Relaxed structures from a DFT study of S on N's site at the threading mixed (a+c) dislocation in GaN (P63mc)

They can include metastable forms and reference structures, such as a clean host or a free molecule. Learned potentials proposed many of the starting structures, and made any amorphous part.

The defect in the dipole's cell (Ga336N335S, charge -1), relaxed in r2SCAN:
672
Lattice="19.2073 -19.3712 2.4399 18.9034 19.3712 -3.2153 0 0 10.3674" pbc="T T T"
N 21.724 9.211 -1.754
N 16.99 11.991 -1.816
N 23.361 11.988 -1.762
N 20.201 11.978 -1.713
Ga 13.699 10.147 -1.579
N 15.652 14.831 -1.611
N 18.829 14.762 -1.563
N 21.981 14.757 -1.583
Ga 28.047 7.444 -1.493
Ga 26.46 10.157 -1.352
N 20.681 17.539 -1.362
N 17.517 17.583 -1.334
Ga 24.92 7.419 -1.189
Ga 16.91 10.119 -1.249
Ga 23.312 10.154 -1.155
Ga 15.387 12.948 -1.241
Ga 24.957 12.911 -1.156
Ga 26.625 4.711 -1.123
Ga 18.554 7.352 -1.13
Ga 21.764 7.386 -1.073
Ga 20.13 10.13 -1.118
Ga 18.61 12.897 -1.064
Ga 21.802 12.904 -1.046
Ga 20.335 4.615 -0.915
Ga 23.511 4.647 -0.941
Ga 17.276 15.706 -0.869
Ga 20.43 15.675 -0.864
Ga 28.597 2.077 -0.8
Ga 22.292 1.868 -0.651
Ga 25.449 1.915 -0.716
Ga 32.226 1.275 -0.566
Ga 19.134 1.828 -0.635
Ga 19.134 18.46 -0.635
Ga 30.357 -0.538 -0.502
Ga 35.413 1.057 -0.542
Ga 27.331 -0.793 -0.404
N 7.089 4.631 -0.276
N 32.574 4.793 -0.34
Ga 12.856 0.54 -0.124
Ga 34.18 3.803 -0.072
N 10.363 4.568 -0.113
N 8.857 7.372 -0.083
Ga 9.897 0.841 0.043
N 10.511 10.16 0.037
Ga 29.288 -3.45 0.059
Ga 3.599 0.923 0.092
Ga 6.755 0.912 0.063
N 12.123 7.307 0.206
Ga 16.78 -3.797 0.311
Ga 5.457 3.693 0.28
Ga 8.666 3.661 0.338
N 29.561 4.795 0.285
N 13.732 4.401 0.407
Ga 7.208 6.458 0.447
N 27.985 7.467 0.447
N 13.741 10.137 0.4
Ga 11.937 3.573 0.56
Ga 10.431 6.406 0.63
N 15.339 7.273 0.592
N 26.414 10.181 0.592
Ga 31.297 -6.438 0.716
N 12.206 -4.776 0.736
Ga 31.197 4.076 0.744
N 16.93 10.123 0.719
N 15.402 12.967 0.73
Ga 15.394 -6.587 0.837
N 26.598 4.688 0.819
N 18.572 7.333 0.834
N 24.897 7.416 0.757
Ga 12.083 9.192 0.84
N 20.128 10.135 0.839
N 23.289 10.165 0.795
N 24.91 12.945 0.793
N 10.649 -7.442 0.9
N 17.128 4.505 0.925
Ga 29.611 6.6 0.903
N 21.765 7.376 0.881
N 18.596 12.919 0.896
N 21.771 12.929 0.908
N 20.36 4.585 1.045
N 23.52 4.625 1.01
Ga 13.68 6.287 1.014
Ga 13.845 -9.272 1.086
Ga 28.024 9.269 1.078
Ga 13.748 11.991 1.065
N 17.189 15.74 1.084
N 20.37 15.712 1.089
Ga 13.845 -4.06 1.192
N 33.583 -1.576 1.171
N 25.476 1.884 1.241
N 28.644 2.004 1.152
Ga 15.291 9.161 1.197
N 7.565 -7.393 1.258
Ga 12.28 -6.587 1.347
N 9.242 -4.672 1.286
N 16.005 1.642 1.345
N 19.158 1.785 1.323
N 22.317 1.839 1.305
Ga 26.508 6.529 1.324
N 19.081 18.503 1.32
Ga 33.368 -3.455 1.421
N 30.317 -0.545 1.427
N 35.4 1.071 1.416
N 32.247 1.344 1.375
Ga 28.202 3.832 1.413
Ga 16.958 6.399 1.408
Ga 18.519 9.202 1.427
Ga 24.887 9.246 1.36
Ga 16.953 11.984 1.411
Ga 10.697 -9.244 1.516
N 6.193 -4.613 1.527
N 27.327 -0.824 1.541
Ga 23.375 6.48 1.526
Ga 21.726 9.225 1.477
Ga 20.176 11.977 1.515
Ga 23.356 11.989 1.473
N 11.213 -1.989 1.573
N 21.055 -0.959 1.633
N 24.205 -0.917 1.582
Ga 15.594 3.517 1.577
Ga 20.193 6.453 1.556
Ga 21.939 14.746 1.647
Ga 15.511 14.811 1.571
N 8.081 -1.853 1.706
N 14.76 -1.365 1.701
N 17.888 -1.051 1.71
Ga 18.805 3.656 1.738
Ga 25.134 3.737 1.674
Ga 18.752 14.75 1.655
Ga 9.175 -6.509 1.799
N 4.932 -1.833 1.799
N 12.835 0.568 1.805
Ga 21.993 3.701 1.76
Ga 10.842 -3.825 1.864
N 22.971 -3.708 1.891
N 26.124 -3.672 1.868
Ga 35.226 -0.806 1.872
N 34.149 3.877 1.861
Ga 17.47 17.547 1.904
Ga 20.637 17.519 1.864
N 19.84 -3.745 1.996
N 29.271 -3.507 1.969
Ga 32.132 -0.584 1.96
N 3.62 0.944 2.047
N 6.777 0.937 2.017
N 9.91 0.88 1.994
Ga 23.953 0.954 2.013
Ga 27.135 1.045 1.956
Ga 30.353 1.438 2.027
N 23.086 -14.724 2.141
N 24.787 -6.469 2.11
Ga 17.661 0.836 2.093
Ga 20.793 0.915 2.058
N 19.928 -14.701 2.222
N 24.827 -11.979 2.242
N 23.259 -9.232 2.237
N 21.602 -6.489 2.16
N 28.028 -6.431 2.215
N 16.755 -3.88 2.247
Ga 7.791 -3.71 2.16
Ga 14.655 0.58 2.247
Ga 33.863 2.022 2.183
N 5.476 3.712 2.237
N 21.636 -11.977 2.275
N 26.472 -9.219 2.276
Ga 4.672 -3.692 2.297
Ga 22.686 -1.837 2.339
Ga 25.843 -1.791 2.296
Ga 28.995 -1.653 2.265
N 8.695 3.693 2.301
N 16.799 -14.642 2.424
N 18.479 -11.963 2.45
N 20.086 -9.247 2.354
N 18.461 -6.537 2.363
Ga 19.535 -1.88 2.418
Ga 12.884 -1.4 2.411
Ga 9.722 -1.004 2.401
N 7.218 6.464 2.405
Ga 16.384 -2.033 2.527
Ga 3.385 -0.921 2.539
Ga 6.547 -0.931 2.48
N 11.97 3.595 2.518
Ga 19.649 -18.435 2.586
N 16.933 -9.254 2.627
Ga 24.594 -4.592 2.593
Ga 27.799 -4.513 2.621
N 31.073 3.771 2.558
N 10.464 6.418 2.597
N 31.366 -6.411 2.674
Ga 21.451 -4.625 2.655
Ga 11.572 1.701 2.72
Ga 5.231 1.847 2.739
Ga 8.4 1.815 2.74
Ga 21.495 -15.678 2.756
N 15.337 -11.931 2.776
Ga 23.217 -7.378 2.806
Ga 26.416 -7.342 2.83
N 15.334 -6.558 2.776
Ga 18.369 -4.684 2.845
Ga 2.071 1.851 2.779
N 29.547 6.538 2.841
N 12.113 9.178 2.815
Ga 18.367 -15.643 2.884
Ga 23.225 -12.909 2.858
Ga 21.691 -10.153 2.931
Ga 24.864 -10.134 2.887
Ga 20.075 -7.412 2.937
Ga 7.102 4.6 2.948
Ga 32.678 4.688 2.906
Ga 20.071 -12.908 2.961
Ga 28.071 -10.137 2.997
N 13.786 -9.239 3.026
N 13.724 -3.774 3.009
N 13.743 6.293 2.993
N 27.975 9.239 3.018
N 13.729 12.038 3.02
Ga 18.549 -10.16 3.126
Ga 29.64 -7.32 3.061
Ga 10.367 4.526 3.101
Ga 8.832 7.343 3.137
Ga 16.943 -12.876 3.206
N 12.205 -11.894 3.221
Ga 16.961 -7.44 3.237
N 15.318 9.168 3.17
N 12.215 -6.527 3.286
Ga 15.311 -4.721 3.33
N 26.452 6.484 3.268
N 24.86 9.228 3.306
Ga 10.434 10.103 3.271
Ga 31.498 -4.603 3.421
N 33.15 -3.567 3.365
N 28.103 3.739 3.352
N 16.984 6.381 3.374
Ga 12.083 7.29 3.417
N 18.531 9.202 3.388
N 21.72 9.215 3.43
N 16.964 12.013 3.377
N 23.356 11.991 3.423
Ga 15.413 -10.142 3.464
N 10.639 -9.208 3.457
N 15.542 3.522 3.518
Ga 29.704 4.74 3.532
N 20.183 6.431 3.513
N 23.341 6.448 3.477
N 20.191 11.986 3.472
N 15.545 14.907 3.534
Ga 13.833 -12.798 3.624
N 25.068 3.684 3.621
Ga 13.764 4.42 3.642
Ga 13.683 10.158 3.632
N 18.792 14.776 3.608
N 21.967 14.761 3.598
Ga 13.839 -7.447 3.682
N 9.113 -6.465 3.742
N 18.766 3.625 3.697
N 21.943 3.66 3.714
Ga 28.046 7.443 3.691
N 10.742 -3.738 3.799
N 35.143 -0.811 3.815
Ga 15.302 7.295 3.806
Ga 26.458 10.158 3.831
N 20.673 17.543 3.818
Ga 12.267 -10.109 3.888
N 32.101 -0.601 3.891
N 27.07 0.983 3.917
Ga 16.899 10.134 3.936
Ga 15.358 13.014 3.946
N 17.507 17.596 3.857
Ga 12.355 -4.729 3.983
N 17.612 0.793 4.043
N 20.737 0.866 4.011
N 23.888 0.904 3.969
N 30.288 1.321 3.966
Ga 24.919 7.42 3.994
Ga 23.31 10.155 4.028
Ga 24.955 12.912 4.028
Ga 10.714 -7.42 4.145
N 7.72 -3.659 4.105
N 33.85 2.085 4.129
Ga 17.084 4.56 4.138
Ga 26.624 4.71 4.061
Ga 18.551 7.357 4.054
Ga 21.762 7.388 4.11
Ga 20.125 10.135 4.065
Ga 18.598 12.91 4.122
Ga 21.796 12.907 4.138
N 4.611 -3.65 4.247
N 28.927 -1.735 4.224
N 14.617 0.551 4.18
Ga 23.51 4.648 4.243
N 22.625 -1.888 4.294
N 25.78 -1.843 4.255
N 12.827 -1.324 4.345
Ga 20.333 4.617 4.269
Ga 17.225 15.718 4.319
Ga 20.413 15.678 4.314
N 19.479 -1.936 4.372
Ga 33.492 -1.736 4.39
N 6.487 -0.882 4.435
N 9.661 -0.95 4.359
Ga 28.595 2.072 4.383
N 19.663 -18.41 4.544
Ga 7.587 -7.391 4.499
Ga 9.268 -4.695 4.531
N 24.524 -4.638 4.549
N 16.378 -2.114 4.477
N 3.33 -0.878 4.492
Ga 19.131 1.83 4.548
Ga 22.288 1.87 4.532
Ga 25.445 1.915 4.467
N 21.383 -4.671 4.605
N 27.664 -4.607 4.573
Ga 35.358 0.982 4.634
Ga 32.209 1.242 4.615
Ga 15.982 1.722 4.567
Ga 19.13 18.465 4.556
N 21.506 -15.658 4.709
Ga 30.317 -0.552 4.698
N 11.508 1.787 4.678
N 2.021 1.892 4.732
N 5.188 1.889 4.693
N 8.36 1.865 4.695
N 18.36 -15.623 4.833
N 23.226 -12.899 4.811
N 24.853 -10.143 4.843
N 23.177 -7.403 4.76
N 26.383 -7.381 4.791
N 18.282 -4.745 4.789
Ga 6.177 -4.626 4.764
Ga 11.158 -2.074 4.808
Ga 24.181 -0.884 4.811
Ga 27.308 -0.801 4.78
N 32.576 4.781 4.841
N 20.056 -12.898 4.909
N 21.666 -10.158 4.881
N 20.02 -7.437 4.884
Ga 8.046 -1.884 4.933
Ga 14.731 -1.281 4.94
Ga 17.867 -0.989 4.933
Ga 21.031 -0.92 4.861
N 7.087 4.631 4.909
N 28.062 -10.175 4.96
N 29.581 -7.452 5.003
Ga 4.895 -1.853 5.028
N 16.91 -12.857 5.146
N 18.508 -10.164 5.07
N 30.733 -4.713 5.095
Ga 22.939 -3.677 5.123
Ga 26.074 -3.641 5.106
Ga 29.17 -3.549 5.094
Ga 12.854 0.541 5.06
Ga 34.176 3.778 5.108
N 10.364 4.572 5.072
N 8.854 7.374 5.104
N 16.887 -7.474 5.179
Ga 19.824 -3.707 5.231
Ga 9.895 0.842 5.227
Ga 6.75 0.912 5.247
N 10.495 10.171 5.242
Ga 18.131 -17.483 5.311
Ga 24.759 -6.444 5.334
N 15.188 -4.815 5.267
Ga 3.589 0.921 5.276
Ga 23.114 -14.755 5.371
N 15.354 -10.16 5.404
Ga 21.597 -6.465 5.392
Ga 27.961 -6.407 5.426
N 12.124 7.321 5.391
Ga 19.968 -14.748 5.46
Ga 21.66 -11.992 5.51
Ga 24.831 -11.99 5.47
Ga 23.259 -9.224 5.468
Ga 26.449 -9.216 5.497
Ga 16.775 -3.797 5.495
Ga 5.453 3.692 5.465
Ga 8.665 3.663 5.522
N 29.566 4.79 5.469
N 13.766 -12.838 5.562
Ga 20.11 -9.241 5.592
N 13.762 -7.483 5.621
Ga 18.48 -6.511 5.605
N 13.731 4.407 5.592
Ga 7.207 6.459 5.632
N 27.988 7.464 5.631
N 13.721 10.211 5.599
Ga 16.867 -14.702 5.665
Ga 18.527 -11.986 5.69
Ga 31.151 -6.553 5.749
Ga 11.937 3.577 5.745
N 12.204 -10.139 5.827
Ga 10.432 6.413 5.813
N 15.332 7.294 5.777
N 26.416 10.178 5.775
Ga 16.98 -9.268 5.869
N 12.204 -4.776 5.92
Ga 31.201 4.063 5.929
N 24.898 7.414 5.94
N 16.928 10.133 5.9
N 15.406 13.021 5.915
Ga 15.403 -11.972 6.018
Ga 15.392 -6.588 6.021
N 26.599 4.687 6.002
N 18.57 7.336 6.016
Ga 12.083 9.218 6.021
N 20.131 10.129 6.021
N 23.291 10.161 5.978
N 24.915 12.942 5.976
N 10.647 -7.442 6.084
N 17.125 4.511 6.108
Ga 29.614 6.595 6.086
N 21.766 7.373 6.064
N 18.611 12.913 6.081
N 21.779 12.924 6.092
N 20.359 4.585 6.229
N 23.521 4.624 6.194
Ga 13.679 6.297 6.198
Ga 13.661 12.158 6.21
Ga 13.843 -9.272 6.27
N 33.568 -1.568 6.318
N 28.646 2.004 6.335
Ga 28.026 9.266 6.261
N 17.37 15.745 6.267
N 20.438 15.715 6.267
N 7.562 -7.393 6.441
Ga 13.843 -4.06 6.376
N 25.478 1.881 6.425
Ga 15.275 9.198 6.373
Ga 12.275 -11.936 6.465
Ga 12.278 -6.587 6.531
N 9.239 -4.671 6.47
N 32.239 1.366 6.549
N 16.005 1.644 6.529
N 19.157 1.786 6.507
N 22.317 1.838 6.489
Ga 26.509 6.527 6.508
Ga 24.889 9.243 6.543
N 19.124 18.517 6.507
N 30.322 -0.537 6.624
N 35.393 1.078 6.582
Ga 28.203 3.832 6.595
Ga 16.953 6.409 6.59
Ga 18.516 9.205 6.609
Ga 16.944 11.994 6.58
Ga 10.696 -9.245 6.7
N 6.187 -4.612 6.71
N 27.329 -0.83 6.727
Ga 20.191 6.454 6.739
Ga 23.375 6.478 6.71
Ga 21.728 9.221 6.66
Ga 20.184 11.967 6.696
Ga 23.362 11.984 6.656
N 11.211 -1.988 6.757
N 21.054 -0.959 6.818
N 24.206 -0.918 6.765
Ga 15.595 3.519 6.761
Ga 18.85 14.739 6.841
Ga 21.978 14.741 6.83
Ga 15.691 14.852 6.791
N 8.079 -1.852 6.889
N 14.76 -1.364 6.885
N 17.887 -1.051 6.894
Ga 18.804 3.658 6.922
Ga 21.993 3.701 6.944
Ga 25.135 3.736 6.858
Ga 9.173 -6.508 6.983
Ga 10.84 -3.825 7.048
N 29.244 -3.501 7.048
Ga 33.303 -3.396 6.981
N 4.928 -1.831 6.982
N 12.835 0.569 6.989
N 34.15 3.881 7.042
Ga 20.664 17.519 7.047
Ga 31.086 -4.252 7.089
N 22.972 -3.708 7.077
N 26.135 -3.668 7.067
Ga 35.205 -0.804 7.059
Ga 32.144 -0.577 7.145
Ga 27.138 1.045 7.139
Ga 17.506 17.559 7.062
N 19.84 -3.746 7.181
N 3.618 0.946 7.23
N 6.776 0.939 7.2
N 9.909 0.881 7.178
Ga 20.793 0.915 7.242
Ga 23.954 0.954 7.198
Ga 30.359 1.453 7.218
N 18.072 -17.447 7.26
N 23.08 -14.728 7.325
N 21.599 -6.49 7.344
N 24.781 -6.468 7.293
Ga 7.788 -3.71 7.343
Ga 17.661 0.837 7.277
N 19.914 -14.717 7.407
N 24.825 -11.98 7.427
N 23.255 -9.234 7.421
N 28.009 -6.414 7.394
N 16.755 -3.88 7.431
Ga 28.999 -1.64 7.436
Ga 14.655 0.581 7.43
Ga 33.864 2.024 7.368
N 5.479 3.717 7.421
N 21.631 -11.983 7.46
N 20.084 -9.25 7.539
N 26.469 -9.216 7.459
N 18.46 -6.539 7.547
Ga 4.666 -3.691 7.478
Ga 22.687 -1.837 7.525
Ga 25.843 -1.787 7.487
N 8.695 3.696 7.484
N 16.79 -14.657 7.607
N 18.475 -11.969 7.634
Ga 19.535 -1.88 7.603
Ga 12.883 -1.398 7.594
Ga 9.721 -1.002 7.584
N 7.228 6.478 7.591
N 31.246 -6.326 7.688
Ga 16.384 -2.034 7.711
Ga 3.382 -0.92 7.722
Ga 6.545 -0.93 7.663
N 11.97 3.597 7.702
N 31.073 3.776 7.746
Ga 19.632 -18.445 7.773
N 16.933 -9.257 7.811
Ga 21.453 -4.625 7.84
Ga 24.599 -4.592 7.778
Ga 27.809 -4.513 7.822
N 10.467 6.424 7.779
Ga 21.488 -15.683 7.94
Ga 11.571 1.703 7.904
Ga 8.399 1.818 7.923
Ga 5.231 1.85 7.922
Ga 23.223 -12.911 8.042
N 15.337 -11.937 7.96
Ga 23.215 -7.378 7.99
Ga 26.415 -7.339 8.011
N 15.334 -6.56 7.96
Ga 18.369 -4.685 8.029
Ga 2.07 1.853 7.963
N 29.548 6.54 8.023
N 12.126 9.184 7.994
Ga 18.35 -15.67 8.066
Ga 20.065 -12.917 8.145
Ga 21.689 -10.157 8.115
Ga 24.863 -10.134 8.07
Ga 20.074 -7.413 8.121
Ga 7.106 4.608 8.132
Ga 32.68 4.69 8.091
Ga 28.067 -10.131 8.188
N 13.787 -9.242 8.209
Ga 29.664 -7.272 8.232
N 13.725 -3.776 8.193
N 13.743 6.294 8.177
N 27.976 9.239 8.202
N 13.764 12.033 8.211
Ga 18.548 -10.165 8.31
Ga 10.366 4.531 8.284
Ga 8.846 7.366 8.32
N 15.332 9.161 8.346
Ga 16.941 -12.887 8.389
N 12.208 -11.898 8.405
Ga 16.961 -7.442 8.42
Ga 10.477 10.162 8.44
N 12.217 -6.529 8.469
Ga 15.312 -4.723 8.514
N 28.103 3.742 8.534
N 26.453 6.485 8.451
N 24.862 9.227 8.489
Ga 15.413 -10.146 8.647
N 10.641 -9.211 8.64
N 16.988 6.379 8.556
Ga 12.084 7.295 8.599
N 18.54 9.194 8.571
N 33.761 -3.206 8.75
N 15.542 3.522 8.702
Ga 29.703 4.744 8.715
N 20.186 6.427 8.696
N 23.343 6.447 8.66
Ga 13.835 -12.807 8.806
N 25.07 3.684 8.805
Ga 13.763 4.42 8.824
Ga 13.84 -7.449 8.865
N 9.116 -6.467 8.926
N 18.767 3.624 8.88
N 21.945 3.658 8.898
N 10.747 -3.74 8.982
N 35.267 -0.665 9.002
Ga 15.305 7.29 8.985
Ga 12.269 -10.113 9.071
N 32.157 -0.545 9.08
N 27.076 0.987 9.098
Ga 12.357 -4.731 9.166
N 17.614 0.793 9.227
N 20.741 0.865 9.195
N 23.893 0.902 9.154
N 30.297 1.342 9.155
Ga 10.716 -7.423 9.328
N 7.73 -3.659 9.287
N 33.868 2.119 9.321
Ga 17.085 4.559 9.321
N 4.637 -3.65 9.427
N 25.803 -1.839 9.442
N 28.959 -1.721 9.396
N 14.619 0.551 9.363
N 22.637 -1.889 9.478
N 12.83 -1.324 9.529
N 9.666 -0.95 9.543
N 19.484 -1.936 9.556
Ga 33.645 -1.583 9.583
N 6.497 -0.882 9.618
N 19.66 -18.407 9.727
Ga 7.591 -7.394 9.683
Ga 9.275 -4.697 9.714
N 24.573 -4.632 9.733
N 16.381 -2.114 9.66
N 3.35 -0.874 9.675
N 21.401 -4.669 9.789
N 27.822 -4.561 9.786
Ga 15.984 1.721 9.751
N 21.507 -15.655 9.892
N 23.194 -7.396 9.944
Ga 6.193 -4.629 9.947
N 11.51 1.786 9.861
N 2.038 1.9 9.915
N 5.196 1.891 9.876
N 8.364 1.865 9.879
N 18.36 -15.62 10.011
N 23.231 -12.894 9.995
N 24.867 -10.131 10.027
N 26.424 -7.355 9.976
N 18.29 -4.744 9.973
Ga 11.161 -2.075 9.992
Ga 21.038 -0.922 10.045
Ga 24.194 -0.886 9.996
N 20.058 -12.895 10.092
N 21.672 -10.154 10.065
N 20.027 -7.434 10.067
Ga 8.052 -1.885 10.117
Ga 14.733 -1.282 10.124
Ga 17.871 -0.99 10.117
N 28.091 -10.135 10.151
N 29.711 -7.323 10.225
Ga 4.909 -1.854 10.211
N 16.912 -12.856 10.329
N 18.511 -10.162 10.254
S 31.531 -4.28 10.336
Ga 22.965 -3.677 10.306
Ga 26.135 -3.635 10.286
N 16.891 -7.473 10.362
Ga 19.835 -3.708 10.414
Ga 18.125 -17.481 10.489
Ga 24.78 -6.438 10.52
N 15.192 -4.814 10.45
Ga 23.116 -14.751 10.555
Ga 19.968 -14.746 10.641
N 15.356 -10.159 10.588
Ga 21.606 -6.464 10.576
Ga 28.014 -6.388 10.622
N 13.767 -12.838 10.745
Ga 21.663 -11.989 10.693
Ga 24.837 -11.982 10.653
Ga 23.267 -9.219 10.651
Ga 26.463 -9.199 10.683
Ga 16.867 -14.701 10.848
Ga 20.114 -9.239 10.775
N 13.764 -7.483 10.805
Ga 18.485 -6.51 10.788
Ga 18.529 -11.984 10.873
N 12.205 -10.139 11.01
Ga 16.982 -9.267 11.053
Ga 15.404 -11.971 11.201
Ga 12.276 -11.935 11.648
N 18.115 -17.399 12.442
